Relaxed structures from a DFT study of these cases:
- an O vacancy with added H near the interface of SiO2 on the polar faces of 4H-SiC
- an O vacancy near the interface of SiO2 on the polar faces of 4H-SiC

They can include metastable forms and reference structures, such as a clean host or a free molecule. Learned potentials proposed many of the starting structures, and made any amorphous part.

A periodic cell (C91H9O62Si120, charge +3), relaxed in r2SCAN:
282
Lattice="11.0972 0 0 -0.4268 11.089 0 -0.8096 0.6209 25.9901" pbc="T T T"
C 4.066 4.627 0.5
C 4.933 1.629 0.65
C 3.185 7.615 0.632
C 7.969 1.026 0.73
C 0.981 5.291 0.728
C 6.166 6.85 0.698
C 8.279 9.017 0.689
C 10.858 0.097 0.766
C 1.892 2.369 0.755
C 10.02 3.042 0.785
C 7.04 3.877 0.771
C 9.188 6.054 0.82
C 0.19 8.276 0.799
C 5.312 9.806 0.777
C 2.326 10.545 0.751
Si 3.627 2.89 1.232
Si 2.761 5.844 1.168
Si 6.604 2.163 1.338
Si 5.746 5.118 1.288
Si 7.86 7.31 1.347
Si 4.889 8.075 1.331
Si 1.903 8.806 1.337
Si 7.04 10.309 1.267
Si 1.468 0.648 1.372
Si 0.613 3.567 1.379
Si 8.742 4.306 1.389
Si -0.218 6.573 1.432
Si 9.988 9.485 1.371
Si 4.04 11.031 1.355
Si 9.64 1.352 1.491
C 2.757 5.832 3.125
C 6.601 2.138 3.23
C 3.624 2.888 3.161
C 5.734 5.099 3.191
C 7.881 7.308 3.232
C 4.886 8.06 3.216
C 1.91 8.792 3.229
C 7.04 10.298 3.189
C 4.04 11.024 3.237
C 1.475 0.655 3.256
C 9.608 1.375 3.329
C 0.625 3.597 3.261
C 8.74 4.343 3.264
C -0.216 6.559 3.288
C 10.004 9.507 3.256
Si 6.177 0.416 3.849
Si 3.19 1.166 3.845
Si 5.316 3.374 3.83
Si 2.346 4.114 3.813
Si 7.443 5.582 3.845
Si 4.454 6.328 3.814
Si 1.502 7.06 3.843
Si 6.598 8.558 3.828
Si 0.217 1.883 3.91
Si 8.304 2.62 3.881
Si 10.45 4.831 3.884
Si 9.587 7.791 3.88
Si 3.612 9.294 3.854
Si 0.624 10.013 3.869
Si 8.732 10.738 3.888
C 5.318 3.369 5.741
C 2.347 4.114 5.733
C 7.446 5.584 5.746
C 4.458 6.33 5.727
C 1.497 7.061 5.748
C 6.594 8.552 5.736
C 6.175 0.405 5.752
C 3.189 1.16 5.757
C 0.206 1.884 5.792
C 8.302 2.62 5.77
C 10.447 4.837 5.771
C 9.588 7.795 5.77
C 3.612 9.291 5.758
C 0.626 10.016 5.773
C 8.729 10.742 5.777
Si 5.734 5.099 6.348
Si 1.486 0.655 6.389
Si 9.585 1.383 6.371
Si 6.59 2.127 6.361
Si 3.617 2.881 6.37
Si 0.644 3.616 6.368
Si 8.731 4.35 6.362
Si 2.766 5.832 6.37
Si -0.213 6.567 6.362
Si 7.869 7.314 6.352
Si 4.889 8.053 6.357
Si 1.911 8.785 6.376
Si 10.015 9.518 6.386
Si 7.02 10.264 6.379
Si 4.041 11.013 6.372
C 5.729 5.101 8.248
C 7.864 7.32 8.243
C 1.484 0.658 8.294
C 9.582 1.381 8.257
C 6.585 2.119 8.261
C 3.616 2.876 8.285
C 0.646 3.617 8.259
C 8.733 4.35 8.256
C 2.762 5.831 8.282
C -0.212 6.572 8.251
C 4.889 8.051 8.268
C 1.91 8.786 8.284
C 10.015 9.524 8.285
C 7.018 10.267 8.289
C 4.038 11.008 8.287
Si 10.041 3.099 8.837
Si 6.996 3.852 8.825
Si 9.164 6.106 8.825
Si 7.88 0.908 8.887
Si 4.884 1.642 8.91
Si 1.912 2.391 8.908
Si 4.036 4.599 8.904
Si 1.053 5.337 8.896
Si 6.167 6.82 8.88
Si 3.19 7.554 8.904
Si 0.202 8.289 8.893
Si 8.303 9.031 8.886
Si 5.311 9.769 8.898
Si 2.334 10.511 8.899
Si -0.66 11.254 8.895
C 10.047 3.089 10.711
C 6.985 3.848 10.698
C 9.159 6.114 10.691
C 7.882 0.911 10.821
C 1.908 2.398 10.83
C 4.038 4.599 10.831
C 1.047 5.335 10.82
C 6.166 6.818 10.8
C 3.193 7.556 10.828
C 0.198 8.286 10.802
C 8.304 9.027 10.804
C 5.312 9.768 10.832
C 2.328 10.511 10.816
C -0.665 11.262 10.802
C 4.882 1.64 10.872
Si 8.737 4.349 11.104
Si 1.471 0.668 11.401
Si 9.595 1.419 11.431
Si 6.611 2.16 11.389
Si 0.601 3.614 11.434
Si 5.764 5.085 11.393
Si 2.755 5.832 11.437
Si -0.258 6.554 11.395
Si 7.878 7.287 11.396
Si 1.899 8.782 11.419
Si 10.021 9.532 11.392
Si 7.033 10.26 11.381
Si 4.021 10.985 11.428
Si 3.596 2.894 11.481
Si 4.897 8.039 11.456
C 8.731 4.334 12.837
C 1.481 0.663 13.268
C 5.808 5.068 13.302
C -0.293 6.528 13.319
C 7.888 7.268 13.327
C 1.882 8.785 13.313
C 10.015 9.547 13.277
C 7.039 10.257 13.331
C 9.587 1.447 13.422
C 6.628 2.171 13.425
C 0.557 3.616 13.397
C 2.765 5.845 13.357
C 4.911 8.032 13.438
C 3.581 2.909 13.47
C 4.026 10.966 13.473
Si 6.19 0.415 13.647
Si 7.635 5.426 13.82
Si 8.385 2.873 13.891
Si 10.197 4.786 13.854
Si 4.517 6.27 13.918
Si 1.411 7.06 13.902
Si 9.59 7.808 13.864
Si 0.617 10.033 13.887
Si 8.758 10.785 13.924
Si 3.145 1.152 13.972
Si 0.227 1.869 13.972
Si 5.331 3.401 13.963
Si 2.231 4.178 14.003
Si 6.643 8.511 13.979
Si 3.549 9.176 14.053
C 8.726 4.386 15.17
H 1.273 7.134 15.357
O 9.5 7.942 15.507
O 0.66 10.192 15.54
O 2.943 1.02 15.605
O 0.422 1.664 15.639
O 5.525 3.589 15.621
O 1.968 4.443 15.646
O 4.641 6.087 15.589
O 8.728 10.546 15.565
O 6.93 8.687 15.653
O 3.36 8.914 15.696
Si 8.499 9.04 16.139
Si 1.5 0.535 16.207
H 8.721 4.421 16.257
Si 5.168 4.88 16.496
H 10.31 1.848 16.91
H 6.033 10.024 16.872
Si 2.253 5.095 17.073
O 2.46 6.676 17.145
Si 3.062 8.195 17.126
O 3.786 4.293 17.401
O 4.66 1.663 17.65
O 9.906 1.57 17.746
O 7.243 1.691 17.651
O 6.119 5.306 17.708
O 8.699 9.011 17.717
O 4.543 7.971 17.779
O 5.723 10.303 17.768
O 1.199 11.501 17.803
O 2.171 9.11 18.114
Si 5.983 0.912 18.23
O 1.341 4.619 18.298
Si 8.622 2.176 18.449
Si 4.094 2.935 18.466
O 8.678 3.8 18.563
O 8.919 6.506 18.757
Si 5.46 8.796 18.767
Si 1.561 10.389 18.941
Si 8.448 8.039 18.982
O 6.815 8.06 19.101
O 2.723 2.662 19.198
Si 5.801 5.1 19.334
O 5.23 3.561 19.408
Si 8.658 5.102 19.545
Si 1.641 3.779 19.68
O 5.664 0.684 19.771
O 8.367 1.437 19.846
H 4.781 6.037 19.797
O 0.222 10.076 19.768
O 2.713 10.916 19.985
O 4.722 9.276 20.076
O 0.317 3.067 20.215
O 7.157 5.207 20.164
O 9.118 8.709 20.259
Si 4.22 10.748 20.558
O 9.702 4.942 20.745
O 2.325 4.689 20.834
Si -0.909 9.757 20.896
Si 8.752 1.194 21.396
Si -0.611 3.691 21.423
O 9.379 11.056 21.413
O 1.034 6.735 21.754
O 9.46 2.562 21.869
O -0.203 9.042 22.142
O 4.54 10.93 22.095
O 7.39 0.964 22.233
Si 1.639 5.301 22.201
O 0.404 4.27 22.544
Si 0.197 7.642 22.814
Si 5.66 11.596 23.1
O 9.963 6.797 23.216
O 2.574 5.55 23.476
O 5.263 1.611 23.887
O 8.859 4.444 24.089
O 1.16 7.885 24.084
O 4.053 3.691 24.201
O 6.133 10.593 24.242
O 9.811 2.029 24.335
O 5.1 5.968 24.31
O 3.955 8.164 24.261
O 6.697 8.221 24.273
O 2.4 10.093 24.317
O 8.692 10.393 24.319
O 0.006 11.204 24.332
O 2.639 1.55 24.35
Si 9.594 5.867 24.488
Si 3.689 5.177 24.612
Si 4.063 2.209 24.769
Si 5.34 7.493 24.823
Si 2.467 8.547 24.781
Si 7.316 9.656 24.826
Si 1.509 11.293 24.899
Si 9.647 11.613 24.899
Si 8.823 3.111 25.052
O 7.482 2.107 25.317
O -0.083 5.657 25.286
O 8.544 6.743 25.36
H 1 3.002 25.65
H 6.269 4.489 25.666
H -0.64 8.849 25.693
H 4.469 10.435 25.674

A periodic cell (C91H9O62Si120, charge +3), relaxed in r2SCAN:
282
Lattice="11.0972 0 0 -0.4268 11.089 0 -0.8096 0.6209 25.9901" pbc="T T T"
C 4.067 4.621 0.499
C 4.934 1.624 0.647
C 3.186 7.608 0.629
C 7.972 1.018 0.726
C 0.982 5.285 0.725
C 6.168 6.843 0.693
C 8.282 9.01 0.684
C 2.328 10.539 0.747
C 10.86 0.093 0.754
C 1.895 2.363 0.751
C 10.024 3.035 0.778
C 7.043 3.87 0.767
C 9.188 6.046 0.822
C 0.192 8.269 0.795
C 5.315 9.799 0.774
Si 3.63 2.884 1.231
Si 2.763 5.838 1.166
Si 6.606 2.156 1.334
Si 5.749 5.111 1.285
Si 7.862 7.303 1.345
Si 4.891 8.067 1.327
Si 1.905 8.799 1.335
Si 7.043 10.302 1.264
Si 1.47 0.641 1.367
Si 0.616 3.561 1.376
Si 8.745 4.297 1.387
Si -0.217 6.567 1.431
Si 9.991 9.479 1.364
Si 4.042 11.024 1.352
Si 9.642 1.345 1.486
C 2.761 5.823 3.122
C 6.605 2.129 3.226
C 3.628 2.879 3.159
C 5.739 5.09 3.188
C 7.885 7.3 3.23
C 4.89 8.051 3.213
C 1.915 8.784 3.226
C 10.009 9.499 3.25
C 7.044 10.289 3.186
C 4.044 11.015 3.234
C 1.479 0.647 3.251
C 9.612 1.367 3.324
C 0.629 3.589 3.257
C 8.745 4.333 3.261
C -0.212 6.551 3.286
Si 6.181 0.407 3.846
Si 3.194 1.157 3.842
Si 5.32 3.365 3.828
Si 2.35 4.106 3.811
Si 7.448 5.573 3.843
Si 4.459 6.319 3.812
Si 1.507 7.051 3.841
Si 6.602 8.55 3.826
Si 0.221 1.874 3.907
Si 8.308 2.61 3.878
Si 10.455 4.822 3.881
Si 9.591 7.783 3.877
Si 3.616 9.285 3.852
Si 0.628 10.005 3.865
Si 8.737 10.729 3.884
C 6.181 0.395 5.749
C 5.324 3.358 5.738
C 2.353 4.103 5.731
C 7.452 5.573 5.743
C 4.465 6.319 5.725
C 1.504 7.051 5.745
C 6.601 8.542 5.733
C 3.195 1.15 5.754
C 0.212 1.874 5.789
C 8.308 2.608 5.767
C 10.453 4.826 5.768
C 9.594 7.784 5.766
C 3.618 9.28 5.755
C 0.632 10.007 5.769
C 8.735 10.732 5.773
Si 5.741 5.088 6.347
Si 7.875 7.303 6.349
Si 1.493 0.645 6.387
Si 9.591 1.372 6.369
Si 6.596 2.116 6.359
Si 3.623 2.871 6.368
Si 0.651 3.605 6.366
Si 8.738 4.338 6.359
Si 2.773 5.821 6.368
Si -0.207 6.556 6.358
Si 4.896 8.042 6.355
Si 1.918 8.775 6.374
Si 10.022 9.508 6.383
Si 7.026 10.254 6.377
Si 4.047 11.003 6.37
C 5.738 5.088 8.247
C -0.203 6.56 8.246
C 7.872 7.307 8.24
C 1.492 0.647 8.292
C 9.59 1.369 8.255
C 6.593 2.106 8.26
C 3.625 2.864 8.284
C 0.655 3.604 8.257
C 8.741 4.335 8.253
C 2.771 5.818 8.28
C 4.898 8.038 8.266
C 1.919 8.774 8.28
C 10.024 9.512 8.281
C 7.026 10.255 8.286
C 4.046 10.997 8.286
Si 10.05 3.085 8.835
Si 7.005 3.838 8.825
Si 9.174 6.092 8.82
Si 7.888 0.894 8.886
Si 4.893 1.63 8.911
Si 1.921 2.378 8.909
Si 4.045 4.587 8.904
Si 1.062 5.325 8.893
Si 6.175 6.806 8.879
Si 3.199 7.542 8.902
Si 0.21 8.277 8.889
Si 8.311 9.019 8.882
Si 5.319 9.756 8.897
Si 2.342 10.499 8.898
Si -0.651 11.242 8.892
C 10.059 3.073 10.709
C 6.996 3.83 10.701
C 9.172 6.096 10.683
C 7.891 0.895 10.822
C 1.922 2.386 10.834
C 4.049 4.586 10.833
C 1.057 5.321 10.816
C 6.176 6.802 10.799
C 3.203 7.543 10.824
C 0.206 8.272 10.795
C 8.314 9.012 10.797
C 5.32 9.753 10.829
C 2.337 10.499 10.814
C -0.654 11.249 10.799
C 4.892 1.626 10.876
Si 8.749 4.334 11.102
Si 1.482 0.655 11.402
Si 9.607 1.403 11.427
Si 6.621 2.141 11.391
Si 0.613 3.601 11.432
Si 5.776 5.069 11.395
Si 2.765 5.82 11.434
Si -0.247 6.54 11.391
Si 7.893 7.27 11.388
Si 1.907 8.769 11.415
Si 10.031 9.518 11.388
Si 7.042 10.241 11.381
Si 4.03 10.97 11.431
Si 3.61 2.883 11.487
Si 4.907 8.024 11.456
C 8.745 4.317 12.836
C 1.493 0.652 13.272
C 5.822 5.049 13.313
C -0.279 6.514 13.313
C 7.909 7.244 13.304
C 1.89 8.773 13.305
C 10.027 9.533 13.268
C 7.048 10.232 13.324
C 9.599 1.428 13.418
C 6.642 2.147 13.447
C 0.57 3.602 13.397
C 2.776 5.832 13.351
C 4.922 8.016 13.432
C 3.598 2.9 13.495
C 4.035 10.953 13.469
Si 6.202 0.383 13.657
Si 10.214 4.775 13.849
Si 7.652 5.417 13.814
Si 8.405 2.853 13.882
Si 4.525 6.259 13.91
Si 1.423 7.05 13.899
Si 9.604 7.795 13.862
Si 0.625 10.019 13.885
Si 8.764 10.762 13.919
Si 3.156 1.136 13.98
Si 0.236 1.855 13.971
Si 5.354 3.385 13.98
Si 2.24 4.173 14.009
Si 6.664 8.476 13.978
Si 3.559 9.164 14.05
C 8.743 4.373 15.168
H 1.287 7.118 15.354
O 9.536 7.943 15.499
O 0.658 10.188 15.538
O 2.947 1.008 15.614
O 0.42 1.66 15.647
O 1.962 4.462 15.647
O 4.638 6.064 15.581
O 6.98 8.573 15.616
O 8.718 10.528 15.552
O 5.6 3.578 15.669
O 3.329 8.919 15.676
Si 8.491 9.018 16.13
Si 1.501 0.524 16.21
H 8.753 4.431 16.256
Si 5.165 4.888 16.513
H 10.321 1.869 16.866
H 6.818 2.464 16.973
Si 2.251 5.134 17.066
Si 3.083 8.237 17.131
O 2.498 6.704 17.151
O 3.775 4.309 17.398
O 9.797 1.594 17.641
O 4.652 1.736 17.663
O 7.13 1.895 17.71
O 6.118 5.302 17.727
O 8.759 9.023 17.7
O 4.557 8.081 17.773
O 1.173 11.511 17.811
O 5.762 10.45 17.859
O 2.143 9.126 18.103
Si 5.866 0.865 18.32
O 1.327 4.663 18.287
Si 8.678 2.264 18.507
Si 4.058 2.981 18.509
O 8.707 3.861 18.632
Si 5.5 9 18.676
O 8.893 6.554 18.788
Si 1.538 10.389 18.946
O 6.798 8.143 19.045
Si 8.415 8.099 18.972
O 2.669 2.685 19.197
Si 5.756 5.178 19.356
O 5.158 3.651 19.461
Si 8.628 5.186 19.609
Si 1.597 3.818 19.668
O 8.308 1.403 19.792
H 4.756 6.15 19.778
O 0.188 10.081 19.759
O 5.522 0.869 19.877
O 2.666 10.909 20.014
O 4.762 9.364 20.053
O 0.243 3.132 20.179
O 7.116 5.248 20.19
O 9.072 8.746 20.273
Si 4.18 10.771 20.591
O 2.29 4.698 20.837
O 9.659 5.009 20.814
Si -0.932 9.769 20.894
Si 8.71 1.189 21.375
Si -0.657 3.725 21.43
O 9.373 11.091 21.396
O 9.387 2.588 21.802
O 1.008 6.735 21.763
O -0.227 9.054 22.141
O 4.493 10.906 22.14
O 7.353 0.942 22.201
Si 1.614 5.303 22.212
O 0.382 4.259 22.549
Si 0.179 7.655 22.817
Si 5.635 11.581 23.104
O 9.947 6.809 23.225
O 2.556 5.545 23.481
O 5.271 1.618 23.894
O 8.865 4.437 24.079
O 1.15 7.895 24.081
O 4.041 3.688 24.195
O 6.138 10.595 24.246
O 2.64 1.544 24.346
O 9.802 2.018 24.304
O 5.093 5.962 24.303
O 3.951 8.156 24.258
O 6.692 8.218 24.265
O 2.404 10.09 24.316
O 8.694 10.384 24.309
O 0.008 11.202 24.325
Si 9.588 5.865 24.489
Si 3.682 5.173 24.61
Si 4.061 2.208 24.768
Si 5.337 7.487 24.817
Si 2.464 8.543 24.778
Si 7.317 9.649 24.822
Si 1.51 11.288 24.896
Si 9.646 11.607 24.886
Si 8.827 3.102 25.043
O 7.49 2.096 25.314
O -0.086 5.658 25.282
O 8.53 6.728 25.361
H 1.005 2.996 25.646
H 6.272 4.482 25.662
H -0.636 8.841 25.689
H 4.47 10.427 25.672

A periodic cell (C91H9O62Si120, charge +3), relaxed in r2SCAN:
282
Lattice="11.0972 0 0 -0.4268 11.089 0 -0.8096 0.6209 25.9901" pbc="T T T"
C 4.062 4.628 0.505
C 3.179 7.617 0.623
C 7.965 1.027 0.727
C 4.922 1.636 0.659
C 0.978 5.293 0.724
C 6.16 6.853 0.694
C 8.27 9.024 0.675
C 2.322 10.547 0.748
C 10.854 0.103 0.755
C 1.889 2.373 0.755
C 10.018 3.044 0.78
C 7.037 3.88 0.767
C 9.185 6.058 0.812
C 0.185 8.279 0.793
C 5.309 9.811 0.772
Si 3.621 2.896 1.24
Si 2.758 5.847 1.166
Si 6.6 2.167 1.335
Si 5.743 5.12 1.287
Si 7.856 7.314 1.337
Si 4.884 8.078 1.325
Si 1.898 8.807 1.333
Si 7.037 10.313 1.265
Si 1.464 0.651 1.368
Si 0.61 3.571 1.377
Si 8.741 4.309 1.383
Si -0.222 6.576 1.427
Si 9.983 9.489 1.36
Si 4.034 11.033 1.354
Si 9.636 1.355 1.488
C 2.756 5.835 3.123
C 6.601 2.14 3.227
C 3.623 2.891 3.165
C 5.734 5.102 3.19
C 7.881 7.311 3.225
C 4.884 8.063 3.212
C 1.91 8.795 3.225
C 10.003 9.511 3.248
C 7.039 10.301 3.187
C 4.039 11.026 3.236
C 1.474 0.658 3.253
C 9.608 1.378 3.325
C 0.624 3.6 3.259
C 8.741 4.346 3.259
C -0.216 6.562 3.284
Si 6.176 0.419 3.847
Si 3.189 1.169 3.845
Si 5.316 3.377 3.83
Si 2.345 4.119 3.813
Si 7.444 5.585 3.841
Si 4.455 6.332 3.812
Si 1.502 7.063 3.841
Si 6.597 8.561 3.824
Si 0.217 1.886 3.908
Si 8.305 2.623 3.878
Si 10.45 4.835 3.881
Si 9.587 7.795 3.875
Si 3.611 9.296 3.852
Si 0.623 10.016 3.865
Si 8.732 10.741 3.885
C 5.321 3.371 5.74
C 2.35 4.117 5.733
C 7.449 5.586 5.742
C 4.461 6.333 5.726
C 1.5 7.064 5.746
C 6.597 8.555 5.733
C 6.177 0.407 5.75
C 3.191 1.163 5.757
C 0.209 1.887 5.791
C 8.305 2.622 5.768
C 10.45 4.84 5.768
C 9.591 7.798 5.766
C 3.614 9.293 5.756
C 0.628 10.019 5.77
C 8.732 10.745 5.775
Si 5.738 5.102 6.347
Si 7.872 7.317 6.349
Si 1.489 0.658 6.388
Si 9.588 1.385 6.37
Si 6.594 2.129 6.36
Si 3.62 2.884 6.369
Si 0.647 3.619 6.368
Si 8.735 4.352 6.359
Si 2.77 5.835 6.369
Si -0.21 6.569 6.359
Si 4.892 8.056 6.355
Si 1.914 8.788 6.375
Si 10.018 9.521 6.384
Si 7.023 10.267 6.377
Si 4.044 11.015 6.371
C 5.736 5.104 8.247
C -0.205 6.575 8.248
C 7.871 7.322 8.24
C 1.49 0.661 8.295
C 9.589 1.383 8.257
C 6.591 2.12 8.26
C 3.622 2.878 8.286
C 0.653 3.62 8.259
C 8.739 4.35 8.252
C 2.768 5.834 8.281
C 4.895 8.053 8.267
C 1.917 8.789 8.283
C 10.022 9.527 8.284
C 7.024 10.269 8.287
C 4.044 11.011 8.288
Si 10.047 3.101 8.837
Si 7.003 3.853 8.824
Si 9.172 6.107 8.82
Si 7.887 0.909 8.888
Si 4.891 1.645 8.91
Si 1.918 2.393 8.908
Si 4.043 4.603 8.904
Si 1.06 5.34 8.897
Si 6.174 6.822 8.88
Si 3.197 7.556 8.905
Si 0.208 8.291 8.892
Si 8.309 9.033 8.884
Si 5.317 9.77 8.898
Si 2.34 10.513 8.899
Si -0.652 11.257 8.896
C 10.058 3.089 10.711
C 6.994 3.848 10.697
C 9.17 6.112 10.683
C 7.89 0.912 10.823
C 1.917 2.401 10.835
C 4.048 4.604 10.831
C 1.058 5.337 10.82
C 6.175 6.822 10.796
C 3.202 7.558 10.829
C 0.207 8.288 10.8
C 8.314 9.029 10.801
C 5.321 9.769 10.833
C 2.337 10.514 10.822
C -0.653 11.266 10.809
C 4.891 1.643 10.875
Si 8.746 4.35 11.104
Si 1.483 0.672 11.403
Si 9.603 1.421 11.433
Si 6.622 2.162 11.396
Si 0.61 3.62 11.436
Si 5.776 5.089 11.393
Si 2.766 5.835 11.447
Si -0.25 6.554 11.394
Si 7.891 7.285 11.39
Si 1.908 8.781 11.421
Si 10.03 9.532 11.392
Si 7.044 10.259 11.385
Si 4.035 10.986 11.422
Si 3.607 2.902 11.476
Si 4.906 8.04 11.462
C 8.743 4.332 12.835
C 1.498 0.669 13.298
C 5.821 5.071 13.293
C -0.282 6.528 13.311
C 7.907 7.261 13.304
C 1.892 8.787 13.314
C 10.027 9.55 13.275
C 7.049 10.25 13.33
C 9.595 1.444 13.426
C 6.638 2.172 13.435
C 0.569 3.623 13.4
C 2.782 5.848 13.367
C 4.922 8.036 13.431
C 3.592 2.919 13.475
C 4.04 10.968 13.501
Si 6.214 0.412 13.662
Si 7.646 5.428 13.816
Si 3.173 1.169 13.904
Si 8.394 2.878 13.896
Si 10.204 4.792 13.856
Si 4.543 6.277 13.939
Si 1.42 7.057 13.906
Si 9.601 7.806 13.866
Si 0.624 10.023 13.88
Si 8.762 10.777 13.932
Si 0.225 1.887 13.965
Si 5.348 3.419 13.978
Si 2.236 4.195 14.034
Si 6.661 8.491 13.978
Si 3.56 9.162 14.072
C 8.736 4.393 15.169
H 1.264 7.138 15.353
O 9.534 7.953 15.502
O 0.669 10.203 15.545
O 0.417 1.689 15.646
O 5.491 3.603 15.619
O 4.72 6.129 15.587
O 6.971 8.587 15.615
O 8.728 10.528 15.565
O 2.93 1.046 15.661
O 1.977 4.433 15.662
O 3.33 8.916 15.705
Si 8.481 9.016 16.14
Si 1.379 0.526 16.257
H 3.627 1.331 16.339
H 8.723 4.436 16.256
Si 5.137 4.888 16.543
H 10.26 1.952 16.986
Si 2.339 5.079 17.105
O 2.363 6.693 17.132
Si 3.01 8.181 17.136
O 3.824 4.473 17.433
O 4.629 1.632 17.501
O 7.191 1.729 17.62
O 6.201 5.264 17.693
O 8.724 8.994 17.713
O 1.604 0.435 17.833
O 9.85 1.548 17.761
O 5.742 10.325 17.8
O 4.445 8.018 17.868
Si 5.981 0.795 18.039
O 2.06 9.112 18.072
O 1.436 4.504 18.315
Si 8.556 2.166 18.458
O 8.662 3.777 18.585
O 8.914 6.499 18.741
Si 5.482 8.919 18.669
Si 1.456 10.335 18.946
Si 4.35 2.398 18.972
O 6.767 8.048 19.02
Si 8.394 8.02 18.958
Si 5.818 5.085 19.295
O 2.844 2.534 19.394
O 5.353 3.514 19.456
Si 8.654 5.104 19.542
O 5.24 0.991 19.624
Si 1.752 3.724 19.708
O 0.088 10.056 19.715
O 8.247 1.38 19.829
H 4.762 5.975 19.759
O 2.585 10.808 20.042
O 4.854 9.453 20.056
O 0.402 3.029 20.226
O 7.161 5.231 20.166
O 9.017 8.676 20.276
Si 4.113 10.776 20.551
O 9.744 4.927 20.702
O 2.383 4.668 20.868
Si -1.002 9.72 20.884
Si 8.715 1.193 21.373
Si -0.574 3.674 21.378
O 9.309 11.031 21.408
O 1.044 6.725 21.745
O 9.469 2.551 21.79
O 4.495 11.079 22.045
O -0.232 9.023 22.102
O 7.359 1.021 22.234
Si 1.648 5.291 22.202
O 0.407 4.261 22.529
Si 0.192 7.634 22.791
Si 5.643 11.633 23.1
O 9.964 6.787 23.204
O 2.552 5.559 23.497
O 5.265 1.614 23.944
O 8.855 4.444 24.085
O 1.149 7.907 24.061
O 4.035 3.693 24.198
O 6.109 10.562 24.176
O 9.807 2.031 24.31
O 5.09 5.965 24.312
O 3.95 8.165 24.253
O 6.694 8.211 24.274
O 2.404 10.101 24.312
O 8.673 10.406 24.307
O -0.001 11.197 24.327
O 2.627 1.554 24.351
Si 9.595 5.865 24.48
Si 3.677 5.179 24.617
Si 4.043 2.219 24.787
Si 5.332 7.49 24.819
Si 2.46 8.549 24.77
Si 7.3 9.658 24.807
Si 1.502 11.292 24.896
Si 9.639 11.618 24.886
Si 8.826 3.11 25.044
O 7.494 2.094 25.315
O -0.082 5.659 25.281
O 8.549 6.744 25.354
H 1.002 3.009 25.649
H 6.266 4.492 25.662
H -0.641 8.85 25.687
H 4.466 10.442 25.669
